Relaxed structures from a DFT study of a Si vacancy near the interface of SiO2 on Si(001) under 1.5% biaxial tension

They can include metastable forms and reference structures, such as a clean host or a free molecule. Learned potentials proposed many of the starting structures, and made any amorphous part.

A periodic cell (H6O69Si132, charge -2), relaxed in r2SCAN:
207
Lattice="11.0519 0 0 0 11.0519 0 0.5807 0.1501 29.684" pbc="T T T"
O 2.852 8.307 0.156
O 8.448 2.726 0.263
Si 1.696 7.207 0.626
Si 3.975 9.441 0.636
Si 1.308 1.283 0.72
Si 4.451 4.178 0.654
Si 9.295 9.238 0.719
Si 7.349 1.595 0.783
Si 7.585 7.492 0.766
Si 9.561 3.801 0.869
Si 2.866 5.495 1.858
Si 5.665 8.32 1.919
Si 5.748 2.805 2.046
Si 8.439 5.585 1.96
Si 0.087 8.318 1.957
Si 2.852 11.055 1.972
Si 8.418 10.994 2.066
Si 0.045 2.628 2.171
Si 4.284 1.384 3.304
Si 1.509 4.124 3.301
Si 4.295 6.857 3.252
Si 1.467 9.682 3.341
Si 7.076 4.209 3.383
Si 9.857 6.87 3.352
Si 6.95 9.691 3.378
Si 9.772 1.257 3.495
Si 2.893 8.253 4.609
Si 2.895 2.754 4.657
Si 8.412 2.752 4.718
Si 0.161 5.49 4.698
Si 5.636 5.525 4.698
Si 8.4 8.265 4.651
Si 5.615 11.068 4.721
Si 0.134 10.983 4.788
Si 1.525 1.366 6.043
Si 4.265 4.123 6.037
Si 9.824 4.106 6.046
Si 1.538 6.884 6.022
Si 7.034 6.895 6.034
Si 4.242 9.635 6.015
Si 7.017 1.383 6.061
Si 9.771 9.604 6.069
Si 5.64 2.747 7.398
Si 11.192 2.725 7.4
Si 2.891 5.504 7.391
Si 8.418 5.486 7.365
Si 11.177 8.229 7.383
Si 5.638 8.269 7.374
Si 2.881 11.016 7.379
Si 8.401 11.023 7.393
Si 4.268 1.34 8.722
Si 9.798 1.342 8.748
Si 1.52 4.105 8.74
Si 7.038 4.12 8.736
Si 9.804 6.84 8.727
Si 4.27 6.886 8.748
Si 1.495 9.633 8.726
Si 7.012 9.64 8.738
Si 8.401 8.22 10.046
Si 2.918 2.727 10.078
Si 8.405 2.724 10.09
Si 5.666 5.499 10.088
Si 11.179 5.463 10.084
Si 2.873 8.272 10.091
Si 5.622 11.015 10.083
Si 11.179 11.002 10.091
Si 1.546 1.337 11.414
Si 6.995 1.34 11.426
Si 4.307 4.101 11.441
Si 9.784 4.104 11.446
Si 1.519 6.839 11.421
Si 9.776 9.58 11.391
Si 7.031 6.879 11.452
Si 4.253 9.652 11.466
Si 11.208 2.704 12.726
Si 11.129 8.176 12.741
Si 8.344 10.931 12.701
Si 5.677 2.732 12.836
Si 2.968 5.522 12.769
Si 8.398 5.485 12.814
Si 5.612 8.232 12.799
Si 2.889 11.042 12.843
Si 9.795 1.224 13.928
Si 1.529 4.139 14.027
Si 1.509 9.499 14.039
Si 6.974 9.613 14.149
Si 4.284 1.398 14.239
Si 7.085 4.096 14.22
Si 4.42 6.768 14.225
Si 9.768 6.84 14.189
Si 8.578 2.63 15.342
Si 11.095 10.832 15.265
Si 11.307 5.521 15.44
Si 2.859 8.111 15.392
Si 3.127 3.127 15.458
Si 8.306 8.186 15.516
Si 5.671 11.045 15.567
O 4.174 4.34 15.653
Si 5.655 5.131 15.853
O 1.078 0.846 15.979
Si 10.33 3.69 16.548
Si 4.095 9.632 16.683
Si 9.511 9.801 16.724
Si 7.455 1.135 16.779
O 2.464 2.713 16.929
Si 1.885 6.519 16.882
Si 0.945 2.091 17.009
Si 6.93 6.986 17.074
O 5.999 4.145 17.204
O 8.502 11.002 17.224
H 3.214 10.529 17.493
H 9.89 4.025 17.922
O 1.025 7.405 18.015
Si 5.528 8.549 18.144
O 10.075 9.136 18.119
O 7.137 1.982 18.162
O 0.526 1.369 18.411
Si 6.67 3.511 18.493
Si 10.757 7.822 18.793
O 9.717 6.571 18.857
O 7.883 4.488 19.004
Si 8.147 6.114 18.995
O 6.159 9.873 18.958
O 4.9 7.617 19.368
O 5.612 3.381 19.719
Si 11.141 1.289 19.949
O 9.529 1.169 20.213
O 4.894 0.864 20.302
O 11.22 8.293 20.287
Si 5.804 10.577 20.371
O 0.629 2.649 20.622
O 7.809 6.549 20.559
O 0.721 10.968 20.581
Si 4.8 2.43 20.727
O 3.253 2.872 20.746
Si 4.674 7.876 20.942
O 7.198 11.037 21.047
O 1.741 5.038 21.1
Si 11.108 9.618 21.195
Si 8.75 0.261 21.318
Si 1.849 3.409 21.344
O 3.146 7.433 21.281
O 4.993 9.451 21.25
O 9.526 9.898 21.442
O 5.63 6.961 21.881
Si 2.418 6.191 22.018
Si 7.11 6.316 21.988
O 5.44 2.628 22.217
O 7.055 4.739 22.409
O 0.778 9.321 22.615
O 8.862 1.014 22.744
O 3.556 5.374 22.836
O 1.65 3.009 22.896
O 1.367 6.787 23.094
Si 6.294 3.556 23.223
O 7.866 7.105 23.194
H 2.1 3.498 23.591
Si 0.707 8.132 23.7
O 7.275 2.587 24.086
O 10.238 7.793 24.064
Si 8.211 1.264 24.186
O 5.336 4.272 24.327
Si 4.017 5.191 24.356
Si 8.769 7.349 24.504
O 7.362 10.986 24.653
O 4.268 6.635 25.032
O 1.455 8.598 25.047
O 2.782 4.384 25.052
O 9.45 1.561 25.196
O 8.868 5.941 25.325
O 8.178 8.557 25.436
O 5.643 8.917 25.435
H 2.921 10.623 25.491
Si 7.057 9.72 25.641
O 0.81 2.76 25.856
Si 4.739 7.74 26.121
Si 2.264 9.479 26.134
Si 10.363 2.281 26.317
Si 2.086 3.65 26.315
O 9.582 3.665 26.713
O 3.424 8.479 26.736
Si 9.15 5.239 26.757
O 3.219 2.71 26.982
O 5.438 4.197 27.111
O 7.019 10.374 27.13
O 5.596 6.892 27.226
O 1.229 10.066 27.248
O 1.654 4.82 27.329
O 10.6 1.143 27.467
O 5.435 1.475 27.458
O 10.362 6.08 27.464
O 7.767 5.349 27.588
Si 4.663 2.881 27.693
Si 6.175 5.484 27.809
Si 6.232 0.256 28.198
Si 11.272 10.901 28.218
Si 0.613 5.575 28.303
O 10.156 9.881 28.825
O 1.436 6.781 28.998
H 7.874 7.396 29.016
O 5.188 10.353 28.997
O 7.313 0.963 29.162
O 4.473 3.198 29.269
O 11.11 4.483 29.345
H 2.454 2.361 29.419
O 5.877 5.408 29.404
O 1.011 0.354 29.527

A periodic cell (H6O69Si132, charge -2), relaxed in r2SCAN:
207
Lattice="11.0519 0 0 0 11.0519 0 0.5807 0.1501 29.684" pbc="T T T"
O 2.854 8.304 0.152
O 8.449 2.724 0.263
Si 4.459 4.175 0.647
Si 1.696 7.203 0.62
Si 3.978 9.438 0.631
Si 1.308 1.28 0.715
Si 9.298 9.237 0.719
Si 7.352 1.589 0.778
Si 7.585 7.49 0.763
Si 9.56 3.802 0.866
Si 2.871 5.493 1.855
Si 5.667 8.318 1.922
Si 5.752 2.801 2.044
Si 8.438 5.585 1.963
Si 0.092 8.316 1.958
Si 2.854 11.053 1.969
Si 8.421 10.994 2.069
Si 0.047 2.628 2.171
Si 4.288 1.381 3.304
Si 1.513 4.125 3.303
Si 4.296 6.854 3.257
Si 1.469 9.683 3.343
Si 7.075 4.206 3.387
Si 9.859 6.871 3.353
Si 6.952 9.691 3.381
Si 9.775 1.258 3.499
Si 2.893 8.253 4.62
Si 2.904 2.753 4.66
Si 8.414 2.752 4.729
Si 0.161 5.492 4.703
Si 5.636 5.521 4.707
Si 8.403 8.265 4.662
Si 5.618 11.068 4.729
Si 0.139 10.985 4.797
Si 1.532 1.372 6.047
Si 1.536 6.885 6.032
Si 7.034 6.894 6.041
Si 4.243 9.638 6.024
Si 7.018 1.382 6.073
Si 4.27 4.117 6.052
Si 9.825 4.111 6.054
Si 9.774 9.607 6.08
Si 0.146 2.732 7.404
Si 5.649 2.745 7.423
Si 2.888 5.499 7.4
Si 8.419 5.49 7.379
Si 11.18 8.236 7.402
Si 5.638 8.269 7.381
Si 2.887 11.026 7.39
Si 8.406 11.027 7.409
Si 9.798 6.847 8.743
Si 4.267 6.882 8.746
Si 7.008 9.643 8.745
Si 1.497 9.652 8.738
Si 4.271 1.342 8.75
Si 9.809 1.356 8.753
Si 1.512 4.109 8.763
Si 7.054 4.121 8.761
Si 2.911 2.732 10.101
Si 8.437 2.728 10.118
Si 5.65 5.493 10.09
Si 11.164 5.469 10.111
Si 8.394 8.228 10.061
Si 2.88 8.279 10.086
Si 5.631 11.009 10.107
Si 11.188 11.03 10.108
Si 7.011 1.352 11.432
Si 1.509 6.864 11.412
Si 7.012 6.869 11.449
Si 9.771 9.61 11.389
Si 1.565 1.336 11.462
Si 4.309 4.096 11.46
Si 9.812 4.1 11.516
Si 4.248 9.637 11.479
Si 11.118 8.212 12.732
Si 8.359 10.955 12.72
Si 5.628 2.669 12.84
Si 11.288 2.736 12.824
Si 2.952 5.546 12.751
Si 8.328 5.459 12.829
Si 5.615 8.223 12.813
Si 2.963 11.074 12.871
Si 9.801 1.273 13.959
Si 1.492 9.567 14.017
Si 1.593 4.244 14.146
Si 9.657 6.917 14.117
Si 6.971 4.069 14.234
Si 4.37 6.769 14.233
Si 6.947 9.649 14.15
Si 4.161 1.55 14.317
Si 11.089 5.543 15.32
Si 11.131 10.916 15.302
Si 8.524 2.646 15.36
Si 2.869 8.22 15.365
Si 8.258 8.227 15.516
Si 5.622 11.116 15.493
Si 5.462 5.048 15.866
O 1.147 0.915 16.003
Si 3.092 4.075 16.067
Si 10.297 3.697 16.536
Si 1.629 6.653 16.629
Si 4.114 9.701 16.688
Si 9.517 9.828 16.71
Si 7.412 1.113 16.77
Si 1.004 2.176 17.016
O 2.646 5.429 16.994
Si 6.868 6.958 17.027
O 2.473 2.886 17.101
O 5.789 4.086 17.246
O 8.486 11.001 17.234
H 3.214 10.565 17.511
H 9.906 4.071 17.914
O 1.025 7.29 18.014
O 7.069 1.959 18.149
Si 5.516 8.549 18.126
O 10.121 9.115 18.07
O 0.497 1.434 18.391
Si 6.589 3.479 18.488
O 9.671 6.563 18.804
Si 10.743 7.784 18.76
O 7.817 4.474 18.915
Si 8.098 6.099 18.94
O 6.167 9.848 18.966
O 4.86 7.614 19.338
O 5.602 3.353 19.771
Si 11.125 1.283 19.924
O 9.514 1.153 20.2
O 11.216 8.257 20.247
O 4.881 0.83 20.319
Si 5.8 10.548 20.377
O 7.792 6.5 20.522
O 0.706 10.94 20.512
O 0.608 2.614 20.657
Si 4.78 2.391 20.758
O 3.233 2.829 20.777
Si 4.659 7.849 20.919
O 1.729 5.006 21.11
Si 11.104 9.593 21.145
O 7.19 11.015 21.059
O 4.989 9.417 21.249
Si 8.747 0.237 21.306
O 3.133 7.403 21.269
Si 1.83 3.379 21.366
O 9.523 9.871 21.404
O 5.619 6.922 21.843
Si 2.41 6.166 22.016
Si 7.098 6.278 21.955
O 5.417 2.586 22.25
O 7.043 4.703 22.386
O 0.781 9.301 22.564
O 8.875 0.979 22.739
O 3.551 5.353 22.835
O 1.63 2.999 22.924
O 1.363 6.773 23.091
Si 6.291 3.531 23.223
O 7.856 7.071 23.162
H 2.091 3.493 23.607
Si 0.697 8.128 23.667
O 10.221 7.8 24.019
O 7.289 2.572 24.077
Si 8.221 1.246 24.177
O 5.345 4.263 24.328
Si 4.023 5.179 24.353
Si 8.761 7.334 24.468
O 7.365 10.975 24.65
O 4.275 6.627 25.018
O 1.431 8.612 25.018
O 2.791 4.377 25.061
O 9.46 1.549 25.187
O 8.884 5.932 25.298
O 8.162 8.534 25.407
O 5.632 8.918 25.438
H 2.913 10.619 25.48
Si 7.055 9.706 25.632
O 0.815 2.755 25.863
Si 4.728 7.734 26.112
Si 2.248 9.475 26.113
Si 10.364 2.275 26.31
Si 2.092 3.641 26.32
O 9.578 3.659 26.7
Si 9.153 5.236 26.736
O 3.402 8.464 26.714
O 3.225 2.698 26.985
O 5.443 4.189 27.107
O 7.028 10.359 27.125
O 5.579 6.887 27.224
O 1.218 10.06 27.234
O 1.663 4.811 27.336
O 10.368 6.072 27.446
O 10.594 1.141 27.466
O 5.446 1.467 27.454
O 7.768 5.36 27.561
Si 4.671 2.871 27.69
Si 6.176 5.481 27.797
Si 6.242 0.244 28.19
Si 11.27 10.898 28.21
Si 0.613 5.571 28.295
O 10.156 9.879 28.825
O 1.432 6.78 28.994
H 7.877 7.396 29.012
O 5.195 10.345 28.99
O 7.322 0.951 29.158
O 4.485 3.189 29.267
O 11.104 4.485 29.34
H 2.455 2.363 29.42
O 5.888 5.401 29.395
O 1.018 0.35 29.515

A periodic cell (H6O69Si132, charge -1, net moment 1 μB), relaxed in r2SCAN:
207
Lattice="11.0519 0 0 0 11.0519 0 0.5807 0.1501 29.684" pbc="T T T"
O 2.852 8.31 0.16
O 8.448 2.73 0.264
Si 1.696 7.207 0.62
Si 3.976 9.444 0.631
Si 1.307 1.282 0.714
Si 4.454 4.178 0.65
Si 9.296 9.239 0.715
Si 7.351 1.596 0.776
Si 7.585 7.493 0.758
Si 9.564 3.805 0.86
Si 2.868 5.497 1.856
Si 5.667 8.321 1.916
Si 5.75 2.806 2.045
Si 8.44 5.589 1.957
Si 0.09 8.319 1.956
Si 2.854 11.058 1.971
Si 8.42 10.998 2.063
Si 0.047 2.632 2.167
Si 4.297 6.858 3.249
Si 4.287 1.385 3.303
Si 1.51 4.128 3.298
Si 9.859 6.872 3.349
Si 1.469 9.685 3.339
Si 7.078 4.21 3.381
Si 6.952 9.694 3.374
Si 9.775 1.26 3.491
Si 2.894 8.254 4.612
Si 2.897 2.757 4.658
Si 8.415 2.753 4.719
Si 0.162 5.492 4.699
Si 5.638 5.527 4.698
Si 8.402 8.267 4.654
Si 5.617 11.069 4.722
Si 0.137 10.987 4.788
Si 1.526 1.37 6.043
Si 4.267 4.128 6.038
Si 9.824 4.109 6.047
Si 1.539 6.886 6.022
Si 7.034 6.898 6.035
Si 4.243 9.639 6.017
Si 7.018 1.385 6.061
Si 9.773 9.609 6.069
Si 11.193 2.73 7.402
Si 5.641 2.752 7.398
Si 2.895 5.509 7.396
Si 8.419 5.49 7.367
Si 11.179 8.234 7.384
Si 5.64 8.274 7.376
Si 2.882 11.021 7.38
Si 8.404 11.027 7.395
Si 4.27 1.345 8.723
Si 9.8 1.347 8.749
Si 1.521 4.107 8.744
Si 7.039 4.123 8.736
Si 9.806 6.845 8.726
Si 1.496 9.639 8.725
Si 7.015 9.645 8.738
Si 4.274 6.893 8.752
Si 8.404 8.224 10.044
Si 2.919 2.729 10.081
Si 8.404 2.727 10.091
Si 5.667 5.502 10.088
Si 11.178 5.467 10.084
Si 2.876 8.283 10.093
Si 5.626 11.022 10.082
Si 11.18 11.004 10.091
Si 1.545 1.337 11.416
Si 6.995 1.346 11.428
Si 4.305 4.109 11.44
Si 9.783 4.107 11.445
Si 1.518 6.846 11.413
Si 7.031 6.887 11.448
Si 9.772 9.588 11.391
Si 4.255 9.668 11.466
Si 11.204 2.703 12.721
Si 11.13 8.18 12.733
Si 8.344 10.936 12.704
Si 5.673 2.74 12.834
Si 2.967 5.535 12.762
Si 8.387 5.483 12.811
Si 5.618 8.247 12.788
Si 2.899 11.061 12.855
Si 9.795 1.228 13.93
Si 1.538 4.134 14.012
Si 1.501 9.513 14.029
Si 6.973 9.62 14.15
Si 7.073 4.099 14.222
Si 4.443 6.767 14.209
Si 9.748 6.859 14.172
Si 4.29 1.426 14.262
Si 8.557 2.619 15.34
Si 11.096 10.84 15.271
Si 11.225 5.456 15.393
Si 2.928 8.178 15.354
Si 3.125 3.161 15.487
Si 8.294 8.189 15.524
Si 5.678 11.059 15.572
O 4.122 4.417 15.73
Si 5.657 5.129 15.87
O 1.088 0.85 15.981
Si 10.295 3.655 16.571
Si 1.713 6.668 16.686
Si 4.116 9.667 16.714
Si 9.514 9.799 16.723
Si 7.458 1.128 16.798
O 2.434 2.749 16.945
Si 0.935 2.083 17.024
Si 6.925 6.981 17.086
O 6.017 4.107 17.186
O 8.508 10.995 17.231
H 3.202 10.548 17.503
H 9.869 4.034 17.934
O 1.022 7.373 17.999
O 10.095 9.123 18.104
O 7.152 1.971 18.179
Si 5.536 8.553 18.164
O 0.515 1.354 18.415
Si 6.671 3.498 18.5
O 9.717 6.562 18.848
Si 10.751 7.813 18.799
O 7.877 4.485 19.005
Si 8.143 6.109 19.008
O 6.178 9.866 18.973
O 4.88 7.617 19.364
O 5.597 3.376 19.708
Si 11.141 1.277 19.961
O 9.53 1.154 20.223
O 4.904 0.858 20.297
O 11.245 8.283 20.273
Si 5.811 10.571 20.388
O 0.631 2.643 20.617
O 7.817 6.551 20.563
O 0.729 10.957 20.582
Si 4.798 2.422 20.729
O 3.25 2.856 20.744
Si 4.665 7.869 20.946
O 1.747 5.028 21.101
O 7.203 11.024 21.067
O 4.988 9.443 21.25
Si 11.12 9.604 21.197
Si 8.759 0.24 21.331
Si 1.85 3.399 21.35
O 3.139 7.421 21.281
O 9.533 9.872 21.423
O 5.63 6.952 21.869
Si 2.42 6.178 22.028
Si 7.11 6.311 21.993
O 5.445 2.624 22.211
O 7.058 4.732 22.401
O 0.786 9.301 22.612
O 8.887 0.981 22.758
O 3.564 5.364 22.837
O 1.648 2.997 22.899
O 1.369 6.773 23.102
Si 6.302 3.549 23.221
O 7.859 7.102 23.198
H 2.097 3.481 23.598
Si 0.706 8.118 23.706
O 7.29 2.577 24.068
O 10.233 7.785 24.055
Si 8.22 1.251 24.191
O 5.346 4.263 24.325
Si 4.025 5.18 24.36
Si 8.767 7.344 24.508
O 7.361 10.98 24.655
O 2.79 4.368 25.049
O 4.273 6.624 25.035
O 1.448 8.591 25.052
O 9.451 1.555 25.207
O 8.867 5.935 25.325
O 8.18 8.553 25.439
O 5.644 8.911 25.434
H 2.919 10.615 25.486
Si 7.057 9.713 25.642
O 0.811 2.758 25.858
Si 4.739 7.735 26.121
Si 2.264 9.474 26.134
Si 10.365 2.279 26.322
Si 2.087 3.646 26.316
O 9.585 3.663 26.719
O 3.423 8.472 26.735
Si 9.15 5.236 26.758
O 3.217 2.708 26.992
O 5.435 4.198 27.113
O 7.02 10.368 27.132
O 5.596 6.893 27.23
O 1.657 4.825 27.321
O 1.234 10.063 27.253
O 10.605 1.144 27.476
O 5.439 1.476 27.456
O 10.36 6.081 27.465
O 7.768 5.348 27.591
Si 4.664 2.879 27.694
Si 6.176 5.483 27.808
Si 6.234 0.256 28.193
Si 11.275 10.899 28.217
Si 0.615 5.577 28.294
O 10.156 9.879 28.824
O 1.437 6.783 28.995
H 7.876 7.398 29.009
O 5.188 10.357 28.996
O 7.315 0.961 29.161
O 4.479 3.192 29.273
O 11.118 4.485 29.342
H 2.452 2.358 29.412
O 5.88 5.408 29.406
O 1.009 0.345 29.535

A periodic cell (H6O69Si132, charge -2), relaxed in r2SCAN:
207
Lattice="11.0519 0 0 0 11.0519 0 0.5807 0.1501 29.684" pbc="T T T"
O 2.847 8.29 0.159
O 8.447 2.708 0.264
Si 1.691 7.192 0.632
Si 3.97 9.424 0.637
Si 1.296 1.265 0.728
Si 4.439 4.17 0.657
Si 9.281 9.219 0.713
Si 7.343 1.58 0.783
Si 7.575 7.472 0.764
Si 9.559 3.781 0.871
Si 2.856 5.479 1.862
Si 5.655 8.298 1.918
Si 5.737 2.786 2.039
Si 8.431 5.563 1.955
Si 0.073 8.299 1.952
Si 2.842 11.032 1.971
Si 8.407 10.972 2.06
Si 11.091 2.609 2.178
Si 4.276 1.361 3.298
Si 1.502 4.104 3.304
Si 4.284 6.834 3.252
Si 9.848 6.847 3.346
Si 1.454 9.659 3.337
Si 7.066 4.183 3.377
Si 6.94 9.669 3.374
Si 9.762 1.229 3.491
Si 2.886 2.726 4.649
Si 2.876 8.225 4.603
Si 8.388 8.237 4.641
Si 8.398 2.721 4.708
Si 0.146 5.463 4.691
Si 5.62 5.492 4.688
Si 5.601 11.041 4.713
Si 0.12 10.953 4.782
Si 1.511 1.338 6.03
Si 4.252 4.09 6.034
Si 9.809 4.074 6.034
Si 1.52 6.856 6.015
Si 7.019 6.859 6.014
Si 4.227 9.606 6.003
Si 7.004 1.35 6.053
Si 9.757 9.574 6.062
Si 8.4 5.452 7.345
Si 5.62 8.227 7.347
Si 5.63 2.713 7.392
Si 11.175 2.692 7.384
Si 2.869 5.468 7.379
Si 11.158 8.198 7.377
Si 2.864 10.986 7.36
Si 8.384 10.987 7.386
Si 4.253 1.3 8.707
Si 9.787 1.31 8.735
Si 1.491 4.072 8.733
Si 7.034 4.084 8.727
Si 4.256 6.847 8.726
Si 9.775 6.804 8.711
Si 1.479 9.608 8.711
Si 6.995 9.58 8.713
Si 8.375 8.172 10.045
Si 5.6 10.945 10.046
Si 2.897 2.687 10.056
Si 8.403 2.69 10.086
Si 11.127 5.421 10.073
Si 5.651 5.463 10.064
Si 2.856 8.233 10.063
Si 11.162 10.97 10.08
Si 1.531 1.307 11.402
Si 6.992 1.257 11.359
Si 4.304 4.053 11.403
Si 1.465 6.821 11.371
Si 9.759 9.539 11.373
Si 4.227 9.601 11.45
Si 9.759 4.07 11.486
Si 7.004 6.819 11.459
Si 5.65 2.604 12.742
Si 11.237 2.691 12.748
Si 2.904 5.476 12.676
Si 11.089 8.133 12.732
Si 8.344 10.895 12.682
Si 5.615 8.212 12.791
Si 2.854 10.982 12.819
Si 8.328 5.426 12.87
Si 9.806 1.196 13.9
Si 1.427 9.503 14.03
Si 1.584 4.136 14.066
Si 4.142 6.905 14.117
Si 4.257 1.324 14.191
Si 7.035 3.875 14.189
Si 9.742 6.801 14.197
Si 6.986 9.592 14.15
O 4.961 6.001 15.234
Si 8.622 2.563 15.342
Si 11.097 10.878 15.289
Si 3.26 3.11 15.446
Si 11.317 5.533 15.449
Si 2.72 8.18 15.449
Si 8.381 8.248 15.522
Si 5.675 11.022 15.545
Si 5.264 4.462 15.686
O 1.136 0.889 15.928
Si 10.363 3.68 16.537
Si 4.108 9.627 16.686
Si 7.462 1.117 16.778
Si 9.558 9.844 16.75
O 2.555 2.71 16.922
Si 1.926 6.445 16.905
Si 1.022 2.11 16.99
O 5.729 4.263 17.244
Si 7.133 7.25 17.223
O 8.505 11.003 17.304
H 3.254 10.56 17.485
H 9.892 3.993 17.907
O 7.05 2.088 18.053
O 1.133 7.3 18.119
O 10.201 9.099 18.066
Si 5.6 8.647 18.172
O 0.579 1.386 18.388
Si 6.582 3.601 18.452
Si 10.843 7.798 18.814
O 7.808 4.588 18.871
O 9.812 6.538 18.915
Si 8.205 6.199 19.015
O 6.066 10.052 18.96
O 4.988 7.705 19.402
O 5.611 3.432 19.737
Si 11.164 1.352 19.925
O 9.548 1.249 20.195
O 11.262 8.349 20.296
O 4.837 0.94 20.382
Si 5.782 10.678 20.411
O 0.64 2.737 20.559
O 7.886 6.516 20.606
O 0.726 11.038 20.589
Si 4.782 2.513 20.765
O 3.248 2.98 20.775
O 7.197 0.112 21.027
Si 4.743 7.939 20.972
O 1.743 5.138 21.086
Si 11.105 9.681 21.185
Si 8.758 0.338 21.294
Si 1.824 3.51 21.328
O 3.21 7.495 21.296
O 5.054 9.511 21.309
O 9.513 9.959 21.379
O 5.689 7.002 21.903
Si 2.448 6.266 22.016
Si 7.161 6.339 22.024
O 5.434 2.705 22.244
O 7.092 4.771 22.473
O 0.733 9.398 22.628
O 8.878 1.053 22.742
O 3.559 5.412 22.84
O 1.563 3.109 22.871
O 1.401 6.876 23.086
O 7.921 7.143 23.216
Si 6.304 3.595 23.265
H 2.026 3.568 23.578
Si 0.727 8.204 23.709
O 7.267 2.592 24.11
O 10.283 7.823 24.131
Si 8.213 1.273 24.185
O 5.337 4.313 24.358
Si 4.005 5.214 24.363
Si 8.806 7.373 24.538
O 7.372 10.984 24.638
O 2.77 4.389 25.041
O 1.511 8.689 25.027
O 4.237 6.654 25.052
O 9.446 1.56 25.205
O 8.886 5.955 25.344
O 5.656 8.911 25.431
O 8.197 8.574 25.466
Si 7.064 9.726 25.639
H 2.969 10.693 25.572
O 0.806 2.754 25.849
Si 4.741 7.752 26.132
Si 2.296 9.529 26.16
Si 10.361 2.279 26.322
Si 2.077 3.65 26.305
O 9.585 3.665 26.72
Si 9.148 5.238 26.772
O 3.442 8.51 26.758
O 3.21 2.713 26.974
O 5.428 4.194 27.12
O 7.009 10.388 27.123
O 5.594 6.891 27.232
O 1.637 4.818 27.317
O 1.235 10.077 27.269
O 10.597 1.144 27.476
O 5.415 1.472 27.47
O 10.349 6.076 27.498
O 7.758 5.339 27.589
Si 4.647 2.88 27.697
Si 6.167 5.48 27.814
Si 6.219 0.253 28.2
Si 11.259 10.898 28.229
Si 0.609 5.561 28.313
O 10.142 9.867 28.819
O 1.44 6.763 29.003
H 7.859 7.376 29.016
O 5.186 10.34 29
O 7.305 0.957 29.16
O 4.448 3.199 29.271
H 2.442 2.327 29.413
O 11.121 4.46 29.354
O 5.868 5.4 29.41
O 0.974 0.34 29.555
